Relaxed structures from a DFT study of a Si dangling bond (backed by two Si and one Ge, a centre of the Pb family) near the interface of SiO2 on Si0.75Ge0.25(001) strained to Si

They can include metastable forms and reference structures, such as a clean host or a free molecule. Learned potentials proposed many of the starting structures, and made any amorphous part.

A reaction's end (Ge20H8NO69Si113, net moment 1 μB), relaxed in r2SCAN:
211
Lattice="10.8886 0 0 0 10.8886 0 0.5327 0.1803 30.2467" pbc="T T T"
O 8.337 2.708 0.242
O 2.825 8.197 0.153
Si 4.414 4.113 0.635
Si 1.671 7.099 0.597
Si 3.945 9.32 0.628
Si 1.291 1.275 0.707
Si 9.152 9.1 0.74
Si 7.259 1.565 0.756
Si 9.455 3.773 0.834
Si 7.462 7.375 0.75
Si 2.824 5.412 1.843
Si 5.59 8.201 1.934
Si 2.834 0.038 1.969
Si 5.692 2.767 2.049
Si 8.331 5.521 1.958
Si 0.105 8.201 1.961
Si 8.3 10.847 2.086
Si 0.054 2.6 2.176
Si 4.224 1.401 3.32
Si 1.508 4.068 3.31
Si 4.213 6.774 3.253
Si 1.477 9.552 3.339
Si 7.008 4.149 3.39
Si 9.708 6.803 3.367
Si 6.86 9.549 3.398
Si 9.618 1.273 3.515
Si 2.877 8.169 4.647
Si 2.882 2.759 4.701
Ge 5.541 5.445 4.736
Si 8.304 8.185 4.7
Si 8.317 2.753 4.773
Ge 0.146 5.407 4.75
Ge 0.13 10.818 4.835
Ge 5.517 10.906 4.779
Ge 1.525 1.396 6.14
Si 4.195 4.077 6.145
Ge 1.54 6.831 6.121
Ge 6.951 6.84 6.135
Si 4.162 9.497 6.13
Ge 6.935 1.406 6.167
Si 9.668 4.058 6.17
Si 9.614 9.474 6.181
Si 11.02 2.725 7.547
Si 5.549 2.754 7.537
Si 2.872 5.442 7.531
Si 8.307 5.429 7.51
Si 5.548 8.189 7.52
Si 11.007 8.151 7.52
Si 2.853 10.874 7.516
Si 8.297 10.882 7.537
Si 4.186 1.381 8.863
Si 9.643 1.368 8.904
Si 1.515 4.068 8.887
Si 6.949 4.08 8.883
Si 4.207 6.822 8.9
Si 9.653 6.79 8.871
Si 1.486 9.514 8.866
Si 6.918 9.533 8.886
Si 8.294 8.159 10.213
Si 2.879 2.735 10.266
Si 8.297 2.744 10.273
Ge 5.567 5.423 10.282
Ge 11.006 5.407 10.263
Si 2.852 8.199 10.256
Ge 5.525 10.909 10.259
Ge 11.009 10.861 10.275
Si 9.612 9.472 11.619
Ge 1.538 1.362 11.678
Ge 6.89 1.419 11.688
Si 4.213 4.057 11.697
Si 9.649 4.064 11.682
Ge 1.516 6.801 11.662
Ge 6.972 6.82 11.684
Si 4.162 9.563 11.665
Si 11.029 2.721 13.025
Si 10.938 8.11 13.001
Si 5.548 8.238 12.985
Si 8.238 10.827 12.952
Si 2.912 5.447 13.061
Si 8.327 5.422 13.087
Si 2.864 10.887 13.135
Si 5.526 2.757 13.166
Si 9.598 1.296 14.232
Si 1.419 9.428 14.326
Si 1.517 4.089 14.373
Si 4.269 6.901 14.381
Si 6.918 9.51 14.357
Si 6.96 4.126 14.487
Si 9.632 6.809 14.478
Si 4.147 1.419 14.568
Si 10.884 10.764 15.567
Si 8.322 2.616 15.68
Si 2.785 8.139 15.725
Ge 11.058 5.412 15.803
Ge 5.775 5.74 15.833
Si 8.254 8.229 15.786
Si 2.976 3.011 15.892
O 1.042 0.891 16.329
Ge 5.151 0.392 16.492
Si 9.998 3.635 16.939
Si 4.226 4.576 17.058
Si 1.812 6.523 17.123
Si 9.422 9.743 17.069
Si 7.304 1.157 17.219
Si 3.765 9.489 17.339
Si 0.746 2.062 17.418
O 2.236 2.713 17.391
H 4.466 1.388 17.494
Ge 6.955 7.176 17.488
O 3.051 5.579 17.644
O 8.374 10.877 17.648
H 1.71 10.452 18.086
O 5.076 3.926 18.287
H 9.572 4.013 18.299
O 10.047 8.955 18.367
N 2.555 10.027 18.434
O 1.099 7.116 18.455
O 6.99 2.05 18.556
Si 5.369 8.511 18.653
O 11.167 1.28 18.763
Si 6.358 3.423 19.129
O 7.545 4.527 19.208
O 9.586 6.451 19.238
Si 10.66 7.675 19.165
H 2.828 10.495 19.289
Si 8.005 6.076 19.411
O 5.942 9.845 19.471
O 4.891 7.469 19.842
Si 10.889 1.301 20.353
O 5.809 3.156 20.609
O 11.078 8.185 20.641
O 9.306 1.229 20.728
O 0.637 2.668 20.893
O 4.64 0.811 20.988
O 7.714 6.399 20.991
Si 5.64 10.429 20.957
O 0.689 10.841 20.959
O 3.228 2.975 21.249
Si 4.604 7.681 21.425
Si 4.696 2.367 21.46
O 1.59 5.011 21.623
Si 10.936 9.484 21.587
O 7.027 10.933 21.589
O 3.067 7.291 21.729
Si 8.588 0.28 21.841
Si 1.759 3.391 21.794
O 4.925 9.233 21.793
O 9.348 9.739 21.819
O 5.538 6.729 22.33
Si 7.038 6.145 22.446
Si 2.333 6.108 22.551
O 7.003 4.574 22.872
O 5.204 2.546 22.99
O 0.774 9.216 22.995
O 8.755 0.961 23.289
O 1.481 2.874 23.297
O 3.459 5.262 23.349
O 1.339 6.743 23.647
O 7.789 6.978 23.612
Si 6.208 3.516 23.823
H 1.946 3.27 24.042
Si 0.692 8.123 24.179
O 10.061 7.816 24.562
Si 8.09 1.212 24.732
O 7.205 2.567 24.666
O 5.344 4.38 24.887
Si 3.919 5.129 24.883
Si 8.627 7.245 24.967
O 7.186 10.805 25.145
O 2.754 4.202 25.539
O 1.448 8.695 25.467
O 4.033 6.579 25.572
O 9.31 1.446 25.766
O 8.768 5.832 25.762
O 7.958 8.372 25.928
O 5.439 8.832 25.942
Si 6.881 9.563 26.153
H 2.886 10.656 26.16
O 0.759 2.692 26.382
Si 4.543 7.671 26.656
Si 2.181 9.478 26.674
Si 2.032 3.574 26.841
Si 10.158 2.244 26.878
O 9.37 3.623 27.23
Si 8.98 5.201 27.237
O 3.259 8.419 27.303
O 3.109 2.629 27.582
O 5.278 4.169 27.649
O 6.92 10.195 27.65
O 1.62 4.8 27.799
O 5.407 6.848 27.764
O 1.086 9.965 27.766
O 5.37 1.463 27.964
O 10.177 6.047 27.96
O 10.357 1.203 28.111
O 7.6 5.365 28.052
Si 4.564 2.833 28.249
Si 6.019 5.457 28.329
Si 6.152 0.25 28.717
Si 0.588 5.541 28.793
Si 11.028 10.776 28.797
O 9.919 9.756 29.408
O 1.396 6.743 29.508
O 5.101 10.216 29.536
H 7.711 7.325 29.562
O 7.224 0.952 29.693
O 4.422 3.126 29.838
O 10.942 4.456 29.857
O 5.769 5.373 29.935
H 2.347 2.409 29.974
O 0.977 0.339 30.099

A reaction's end (Ge20H8NO69Si113, net moment 1 μB), relaxed in r2SCAN:
211
Lattice="10.8886 0 0 0 10.8886 0 0.5327 0.1803 30.2467" pbc="T T T"
O 2.828 8.209 0.146
O 8.34 2.719 0.244
Si 4.42 4.122 0.642
Si 1.674 7.114 0.602
Si 3.948 9.329 0.634
Si 1.298 1.294 0.714
Si 7.266 1.575 0.768
Si 9.452 3.787 0.844
Si 7.468 7.389 0.767
Si 9.158 9.111 0.756
Si 2.829 5.425 1.847
Si 5.593 8.216 1.944
Si 2.839 0.05 1.973
Si 8.335 5.533 1.973
Si 0.111 8.213 1.973
Si 5.697 2.777 2.058
Si 8.306 10.859 2.099
Si 0.059 2.617 2.18
Si 4.227 1.415 3.327
Si 1.515 4.082 3.316
Si 4.216 6.789 3.261
Si 1.484 9.566 3.347
Si 7.012 4.162 3.402
Si 9.713 6.817 3.379
Si 6.865 9.562 3.41
Si 9.624 1.291 3.525
Si 2.888 2.773 4.706
Ge 5.544 5.459 4.745
Si 2.882 8.182 4.653
Si 8.31 8.199 4.705
Ge 5.517 0.03 4.789
Si 8.32 2.768 4.781
Ge 0.15 5.417 4.759
Ge 0.136 10.833 4.844
Ge 1.546 6.845 6.13
Ge 6.959 6.855 6.148
Si 4.162 9.508 6.141
Ge 1.534 1.411 6.153
Ge 6.938 1.421 6.177
Si 4.199 4.09 6.155
Si 9.67 4.069 6.181
Si 9.618 9.487 6.189
Si 5.55 2.767 7.547
Si 8.312 5.437 7.521
Si 2.876 5.452 7.538
Si 5.549 8.203 7.528
Si 11.007 8.162 7.527
Si 2.854 10.878 7.53
Si 8.299 10.892 7.542
Si 11.019 2.736 7.556
Si 4.191 1.389 8.87
Si 9.639 1.383 8.908
Si 1.518 4.078 8.891
Si 6.957 4.088 8.893
Si 4.207 6.84 8.904
Si 9.656 6.804 8.88
Si 1.484 9.52 8.879
Si 6.924 9.543 8.893
Si 8.298 8.17 10.213
Si 2.879 2.741 10.258
Si 8.302 2.752 10.278
Ge 5.569 5.438 10.28
Ge 11.006 5.411 10.266
Si 2.852 8.208 10.259
Ge 5.53 10.918 10.266
Ge 10.988 10.86 10.281
Si 9.594 9.477 11.642
Ge 1.524 1.378 11.668
Ge 6.901 1.425 11.706
Si 4.213 4.062 11.681
Si 9.651 4.07 11.691
Ge 1.523 6.804 11.669
Ge 6.975 6.837 11.686
Si 4.157 9.576 11.669
Si 11.025 2.728 13.031
Si 2.911 5.419 13.05
Si 10.931 8.114 12.991
Si 5.542 8.242 12.975
Si 8.233 10.821 12.983
Si 5.517 2.783 13.148
Si 8.328 5.427 13.08
Si 2.851 10.905 13.114
Si 9.605 1.301 14.248
Si 4.27 6.875 14.346
Si 1.408 9.448 14.302
Si 1.544 4.061 14.389
Si 6.873 9.52 14.408
Si 4.151 1.433 14.542
Si 6.959 4.131 14.482
Si 9.637 6.813 14.469
Si 10.858 10.736 15.573
Si 8.341 2.645 15.682
Si 2.775 8.126 15.662
Ge 11.075 5.426 15.787
Ge 5.755 5.726 15.828
Si 8.26 8.21 15.779
Si 3.004 2.991 15.921
Ge 5.57 10.935 15.877
O 1.039 0.83 16.387
Si 10.023 3.656 16.941
Si 4.077 9.464 17.024
Si 4.196 4.601 17.074
Si 1.8 6.559 17.113
Si 9.386 9.737 17.078
Si 7.288 1.155 17.152
Si 0.743 2.066 17.423
O 2.283 2.613 17.431
Ge 6.986 7.119 17.483
H 2.203 10.965 17.467
O 3.014 5.6 17.66
O 8.348 10.89 17.656
N 2.896 10.503 18.087
O 5.008 3.964 18.34
H 9.642 3.99 18.326
O 1.116 7.252 18.43
O 9.98 8.958 18.409
O 6.779 1.987 18.465
H 3.367 0.344 18.623
Si 5.424 8.492 18.614
O 11.183 1.293 18.781
H 2.368 9.934 18.75
Si 6.308 3.398 19.106
O 7.551 4.446 19.163
O 9.609 6.395 19.206
Si 10.624 7.668 19.16
Si 8.024 5.998 19.384
O 5.911 9.85 19.438
O 4.788 7.508 19.77
Si 10.886 1.276 20.364
O 5.819 3.121 20.607
O 11.046 8.15 20.648
O 9.3 1.202 20.722
Si 5.628 10.413 20.938
O 0.678 10.785 20.918
O 4.623 0.796 20.95
O 0.637 2.619 20.952
O 7.746 6.315 20.967
O 3.229 2.957 21.24
Si 4.575 7.665 21.376
Si 4.696 2.347 21.459
O 1.584 4.98 21.644
Si 10.912 9.453 21.595
O 7.013 10.916 21.568
O 3.045 7.271 21.706
Si 8.572 0.266 21.842
Si 1.769 3.363 21.825
O 4.914 9.21 21.763
O 9.329 9.723 21.83
O 5.536 6.692 22.219
Si 7.027 6.105 22.414
Si 2.329 6.092 22.557
O 6.975 4.543 22.86
O 5.203 2.504 22.988
O 0.769 9.198 22.992
O 8.736 0.959 23.278
O 1.532 2.845 23.33
O 3.472 5.265 23.347
O 7.734 6.955 23.595
O 1.342 6.733 23.651
Si 6.194 3.488 23.827
H 1.966 3.269 24.08
Si 0.665 8.103 24.179
O 10.022 7.783 24.49
Si 8.095 1.207 24.738
O 7.202 2.556 24.671
O 5.325 4.347 24.885
Si 3.918 5.128 24.888
Si 8.595 7.226 24.942
O 7.196 10.798 25.147
O 2.735 4.226 25.541
O 1.38 8.67 25.489
O 4.06 6.583 25.556
O 9.33 1.452 25.746
O 8.751 5.82 25.742
O 7.949 8.363 25.905
O 5.435 8.844 25.954
H 2.856 10.625 26.111
Si 6.884 9.561 26.162
O 0.763 2.705 26.397
Si 4.544 7.673 26.659
Si 2.154 9.465 26.669
Si 10.16 2.249 26.88
Si 2.039 3.583 26.857
O 9.357 3.622 27.216
Si 8.984 5.204 27.226
O 3.24 8.405 27.282
O 3.135 2.636 27.564
O 5.301 4.175 27.647
O 6.935 10.198 27.653
O 1.643 4.802 27.826
O 5.404 6.852 27.766
O 1.088 9.978 27.771
O 10.2 6.046 27.917
O 5.388 1.467 27.965
O 7.612 5.39 28.049
O 10.347 1.202 28.105
Si 4.584 2.84 28.251
Si 6.031 5.465 28.335
Si 6.165 0.253 28.727
Si 0.591 5.555 28.796
Si 11.028 10.785 28.807
O 9.925 9.764 29.419
O 1.39 6.761 29.51
O 5.108 10.217 29.533
H 7.719 7.338 29.577
O 7.234 0.956 29.702
O 4.433 3.137 29.835
O 10.918 4.478 29.849
O 5.78 5.379 29.938
H 2.354 2.428 29.979
O 0.981 0.365 30.096

A reaction's end (Ge20H8NO69Si113, net moment 1 μB), relaxed in r2SCAN:
211
Lattice="10.8886 0 0 0 10.8886 0 0.5327 0.1803 30.2467" pbc="T T T"
O 8.337 2.72 0.242
O 2.829 8.208 0.15
Si 4.423 4.122 0.627
Si 1.674 7.111 0.594
Si 3.95 9.329 0.628
Si 1.299 1.284 0.702
Si 9.16 9.111 0.746
Si 7.263 1.572 0.753
Si 9.454 3.786 0.835
Si 7.468 7.387 0.756
Si 2.83 5.423 1.838
Si 5.595 8.213 1.938
Si 2.842 0.051 1.969
Si 5.698 2.778 2.048
Si 8.335 5.534 1.964
Si 0.113 8.213 1.966
Si 8.304 10.86 2.089
Si 0.058 2.61 2.17
Si 4.229 1.417 3.321
Si 1.513 4.08 3.307
Si 4.217 6.786 3.254
Si 1.484 9.568 3.341
Si 7.011 4.163 3.393
Si 9.713 6.818 3.372
Si 6.864 9.562 3.402
Si 9.622 1.29 3.515
Si 2.885 8.185 4.649
Si 2.888 2.775 4.703
Ge 5.546 5.46 4.739
Si 8.309 8.201 4.705
Ge 5.522 0.036 4.783
Si 8.323 2.771 4.777
Ge 0.154 5.422 4.752
Ge 0.135 10.838 4.836
Ge 1.529 1.415 6.146
Ge 1.547 6.849 6.123
Ge 6.955 6.855 6.141
Si 4.168 9.516 6.135
Ge 6.941 1.425 6.171
Si 4.2 4.094 6.151
Si 9.674 4.079 6.175
Si 9.619 9.496 6.183
Si 5.557 2.772 7.544
Si 8.316 5.449 7.52
Si 2.879 5.463 7.536
Si 5.557 8.211 7.525
Si 11.016 8.175 7.52
Si 2.856 10.892 7.524
Si 8.302 10.903 7.543
Si 0.137 2.748 7.554
Si 4.193 1.399 8.868
Si 9.647 1.392 8.909
Si 1.52 4.095 8.895
Si 6.957 4.098 8.893
Si 4.213 6.849 8.905
Si 9.662 6.823 8.874
Si 1.488 9.535 8.878
Si 6.925 9.554 8.895
Si 8.312 8.191 10.224
Si 2.89 2.76 10.266
Si 8.304 2.76 10.289
Ge 11.013 5.444 10.268
Ge 5.582 5.456 10.282
Si 2.857 8.221 10.268
Ge 5.527 10.923 10.27
Ge 11.009 10.886 10.284
Si 9.619 9.511 11.646
Ge 1.543 1.39 11.678
Ge 6.903 1.422 11.708
Si 4.222 4.092 11.688
Si 9.656 4.097 11.682
Ge 1.519 6.833 11.683
Ge 6.985 6.851 11.685
Si 4.163 9.581 11.686
Si 11.046 2.76 13.015
Si 5.562 8.245 12.992
Si 10.958 8.165 13.027
Si 8.259 10.845 13.01
Si 5.537 2.795 13.149
Si 8.332 5.45 13.091
Si 2.929 5.472 13.067
Si 2.861 10.924 13.146
Si 9.579 1.414 14.203
Si 1.546 4.097 14.375
Si 4.302 6.896 14.398
Si 1.482 9.431 14.365
Si 6.887 9.535 14.415
Si 6.963 4.144 14.492
Si 9.643 6.845 14.467
Si 4.192 1.43 14.557
Si 8.37 2.7 15.703
Ge 11.109 5.491 15.768
Si 2.906 8.199 15.757
Si 8.231 8.192 15.797
Si 2.972 2.971 15.904
Ge 5.746 5.693 15.865
Ge 5.613 10.929 15.889
O 0.509 1.086 16.112
Si 0.447 10.329 16.224
Si 9.991 3.802 16.965
Si 7.313 1.177 17.13
Si 4.154 4.574 17.099
Si 1.818 6.616 17.118
Si 4.091 9.659 17.208
Si 9.34 9.657 17.168
O 2.187 2.489 17.327
H 1.357 9.909 17.318
Si 0.595 2.111 17.378
Ge 6.98 7.082 17.501
O 8.388 10.921 17.62
O 2.972 5.579 17.672
H 3.071 0.828 17.959
H 9.54 4.17 18.306
N 3.371 10.802 18.269
O 6.784 1.989 18.444
O 4.964 3.932 18.361
O 1.032 7.248 18.402
O 9.75 8.838 18.543
O 11.086 1.262 18.707
Si 5.455 8.498 18.651
H 2.783 10.491 19.03
Si 6.27 3.363 19.124
O 7.494 4.428 19.211
Si 10.573 7.61 19.217
O 9.611 6.3 19.298
Si 8.009 5.964 19.415
O 6.076 9.753 19.54
O 4.804 7.474 19.775
Si 10.864 1.234 20.308
O 5.795 3.056 20.619
O 9.29 1.165 20.724
O 11.051 8.1 20.684
O 0.64 2.58 20.873
O 0.673 10.753 20.863
O 7.705 6.325 20.982
Si 5.665 10.355 20.995
O 4.654 0.724 21.053
O 3.218 2.888 21.264
Si 4.565 7.621 21.376
Si 4.687 2.281 21.491
O 1.577 4.934 21.609
Si 10.935 9.434 21.589
O 3.029 7.228 21.685
O 7.027 10.874 21.676
Si 1.745 3.313 21.789
O 4.921 9.149 21.797
Si 8.591 0.242 21.875
O 9.362 9.708 21.871
O 5.494 6.629 22.241
Si 7 6.084 22.425
Si 2.305 6.051 22.527
O 6.989 4.518 22.862
O 5.187 2.502 23.018
O 0.811 9.198 22.986
O 8.78 0.967 23.3
O 1.45 2.814 23.294
O 3.436 5.228 23.34
O 1.308 6.7 23.614
O 7.697 6.942 23.61
Si 6.193 3.48 23.832
H 1.911 3.217 24.037
Si 0.661 8.081 24.147
O 10.005 7.792 24.443
Si 8.101 1.204 24.74
O 7.2 2.548 24.684
O 5.332 4.366 24.882
Si 3.909 5.118 24.871
Si 8.593 7.224 24.927
O 7.202 10.79 25.142
O 2.745 4.205 25.545
O 4.037 6.579 25.539
O 1.362 8.608 25.487
O 8.778 5.823 25.736
O 9.315 1.444 25.78
O 7.956 8.354 25.909
O 5.439 8.832 25.939
Si 6.887 9.551 26.148
H 2.816 10.602 26.051
O 0.759 2.698 26.395
Si 4.534 7.667 26.634
Si 2.135 9.442 26.636
Si 10.158 2.25 26.889
Si 2.036 3.576 26.851
O 9.365 3.628 27.231
Si 8.985 5.209 27.22
O 3.241 8.412 27.267
O 3.12 2.629 27.581
O 5.296 4.163 27.642
O 6.929 10.186 27.646
O 5.387 6.843 27.749
O 1.079 9.969 27.748
O 1.634 4.801 27.816
O 10.188 6.052 27.936
O 5.38 1.458 27.96
O 7.604 5.393 28.031
O 10.36 1.212 28.124
Si 4.577 2.831 28.245
Si 6.023 5.461 28.315
Si 6.164 0.247 28.712
Si 0.59 5.553 28.789
Si 11.037 10.779 28.794
O 9.93 9.763 29.414
O 1.393 6.759 29.507
O 5.111 10.216 29.534
H 7.718 7.334 29.567
O 7.234 0.953 29.69
O 4.437 3.128 29.834
O 10.931 4.477 29.854
O 5.777 5.379 29.923
H 2.352 2.426 29.974
O 1.004 0.34 30.086

A reaction's end (Ge20H8NO69Si113, net moment 1 μB), relaxed in r2SCAN:
211
Lattice="10.8886 0 0 0 10.8886 0 0.5327 0.1803 30.2467" pbc="T T T"
O 2.83 8.21 0.146
O 8.34 2.72 0.244
Si 4.422 4.122 0.64
Si 1.676 7.115 0.602
Si 3.95 9.329 0.634
Si 1.3 1.293 0.713
Si 7.267 1.575 0.767
Si 9.452 3.788 0.845
Si 7.469 7.389 0.768
Si 9.159 9.111 0.758
Si 2.831 5.426 1.847
Si 5.594 8.216 1.946
Si 2.842 0.05 1.973
Si 8.335 5.534 1.974
Si 0.112 8.213 1.973
Si 5.698 2.778 2.057
Si 8.307 10.86 2.099
Si 0.059 2.616 2.179
Si 4.228 1.416 3.327
Si 1.516 4.082 3.316
Si 4.216 6.791 3.262
Si 1.485 9.566 3.348
Si 7.012 4.162 3.402
Si 9.714 6.818 3.38
Si 6.866 9.563 3.41
Si 9.624 1.292 3.525
Si 2.889 2.774 4.706
Ge 5.545 5.46 4.746
Si 2.882 8.184 4.654
Si 8.31 8.2 4.706
Ge 5.518 0.032 4.789
Si 8.321 2.769 4.782
Ge 0.151 5.418 4.76
Ge 0.136 10.833 4.844
Ge 1.546 6.846 6.131
Ge 6.959 6.856 6.148
Si 4.163 9.512 6.143
Ge 1.534 1.412 6.152
Ge 6.939 1.423 6.178
Si 4.199 4.091 6.155
Si 9.671 4.071 6.183
Si 9.618 9.489 6.19
Si 5.55 2.77 7.548
Si 8.312 5.439 7.523
Si 2.876 5.454 7.54
Si 5.549 8.206 7.528
Si 11.006 8.164 7.528
Si 2.854 10.883 7.531
Si 8.3 10.893 7.543
Si 0.132 2.737 7.556
Si 4.188 1.396 8.873
Si 9.64 1.384 8.908
Si 1.519 4.08 8.892
Si 6.956 4.091 8.895
Si 4.207 6.843 8.905
Si 9.654 6.807 8.883
Si 1.485 9.522 8.879
Si 6.924 9.545 8.894
Si 8.296 8.173 10.216
Si 2.881 2.752 10.267
Si 8.303 2.755 10.277
Ge 5.569 5.441 10.281
Ge 11.005 5.412 10.265
Si 2.852 8.21 10.261
Ge 5.527 10.92 10.263
Ge 10.99 10.863 10.281
Si 9.596 9.48 11.643
Ge 1.525 1.382 11.669
Ge 6.898 1.428 11.699
Si 4.214 4.078 11.694
Si 9.651 4.072 11.693
Ge 1.521 6.803 11.669
Ge 6.972 6.839 11.691
Si 4.157 9.579 11.669
Si 11.023 2.728 13.032
Si 10.93 8.111 12.99
Si 5.539 8.246 12.981
Si 8.231 10.827 12.975
Si 5.525 2.789 13.147
Si 2.91 5.438 13.069
Si 8.329 5.43 13.082
Si 2.85 10.905 13.115
Si 9.597 1.303 14.244
Si 1.402 9.449 14.297
Si 1.541 4.064 14.39
Si 4.258 6.909 14.377
Si 6.882 9.52 14.403
Si 4.162 1.433 14.534
Si 6.963 4.136 14.487
Si 9.636 6.813 14.474
Si 10.856 10.739 15.562
Si 8.356 2.657 15.69
Si 2.764 8.177 15.706
Ge 11.082 5.432 15.793
Ge 5.75 5.732 15.828
Si 8.261 8.211 15.785
Si 3.012 2.989 15.906
Ge 5.594 10.941 15.866
O 1.035 0.841 16.344
Si 10.045 3.657 16.957
Si 7.303 1.16 17.147
Si 4.194 4.6 17.071
Si 1.801 6.569 17.124
Si 4.073 9.541 17.055
Si 9.396 9.739 17.078
Si 0.752 2.038 17.407
O 2.312 2.562 17.426
Ge 6.972 7.125 17.483
O 3.013 5.598 17.657
O 8.358 10.893 17.658
H 2.907 0.752 17.752
N 3.087 10.725 18.189
O 5.001 3.956 18.337
H 9.658 3.983 18.343
O 9.992 8.96 18.408
O 6.779 1.984 18.461
O 1.109 7.226 18.451
H 2.174 10.363 18.467
Si 5.412 8.498 18.615
O 11.199 1.256 18.767
H 3.603 10.931 19.05
Si 6.305 3.393 19.101
O 7.544 4.446 19.156
O 9.595 6.4 19.204
Si 10.621 7.665 19.166
Si 8.012 5.999 19.382
O 5.92 9.843 19.453
O 4.779 7.512 19.772
Si 10.894 1.264 20.351
O 5.819 3.109 20.602
O 9.308 1.196 20.715
O 11.033 8.143 20.658
O 0.644 2.616 20.923
O 0.687 10.78 20.921
O 4.631 0.776 20.951
O 7.738 6.307 20.968
Si 5.648 10.399 20.958
O 3.231 2.937 21.233
Si 4.572 7.658 21.379
Si 4.698 2.334 21.456
O 1.592 4.974 21.624
Si 10.92 9.45 21.601
O 7.025 10.915 21.584
O 3.04 7.273 21.712
Si 8.586 0.272 21.849
Si 1.769 3.357 21.808
O 4.931 9.197 21.779
O 9.341 9.729 21.848
O 5.525 6.671 22.213
Si 7.019 6.092 22.414
Si 2.322 6.086 22.549
O 6.972 4.529 22.858
O 5.203 2.491 22.985
O 0.784 9.194 22.995
O 8.745 0.979 23.279
O 1.52 2.843 23.312
O 3.462 5.259 23.343
O 1.323 6.718 23.639
O 7.717 6.944 23.598
Si 6.189 3.479 23.827
H 1.951 3.265 24.064
Si 0.658 8.091 24.174
O 10.007 7.789 24.466
Si 8.097 1.207 24.74
O 7.192 2.547 24.678
O 5.316 4.34 24.879
Si 3.911 5.126 24.884
Si 8.59 7.22 24.937
O 7.207 10.788 25.14
O 2.727 4.228 25.539
O 4.062 6.582 25.548
O 1.366 8.638 25.495
O 8.765 5.816 25.736
O 9.329 1.454 25.751
O 7.945 8.352 25.908
O 5.435 8.844 25.953
H 2.838 10.608 26.083
Si 6.887 9.557 26.16
O 0.763 2.703 26.4
Si 4.543 7.672 26.654
Si 2.144 9.452 26.661
Si 10.159 2.249 26.885
Si 2.039 3.582 26.858
O 9.357 3.622 27.222
Si 8.988 5.205 27.225
O 3.238 8.403 27.277
O 3.138 2.636 27.56
O 5.307 4.172 27.644
O 6.938 10.198 27.65
O 1.645 4.799 27.83
O 5.399 6.849 27.763
O 1.083 9.975 27.764
O 10.203 6.046 27.917
O 5.389 1.465 27.963
O 7.612 5.4 28.039
O 10.347 1.2 28.108
Si 4.587 2.839 28.248
Si 6.032 5.465 28.332
Si 6.167 0.252 28.725
Si 0.593 5.555 28.797
Si 11.03 10.782 28.806
O 9.928 9.762 29.42
O 1.392 6.762 29.51
O 5.112 10.215 29.532
H 7.72 7.34 29.578
O 7.237 0.956 29.7
O 4.434 3.138 29.832
O 10.919 4.481 29.852
O 5.784 5.377 29.935
H 2.355 2.429 29.979
O 0.99 0.361 30.091
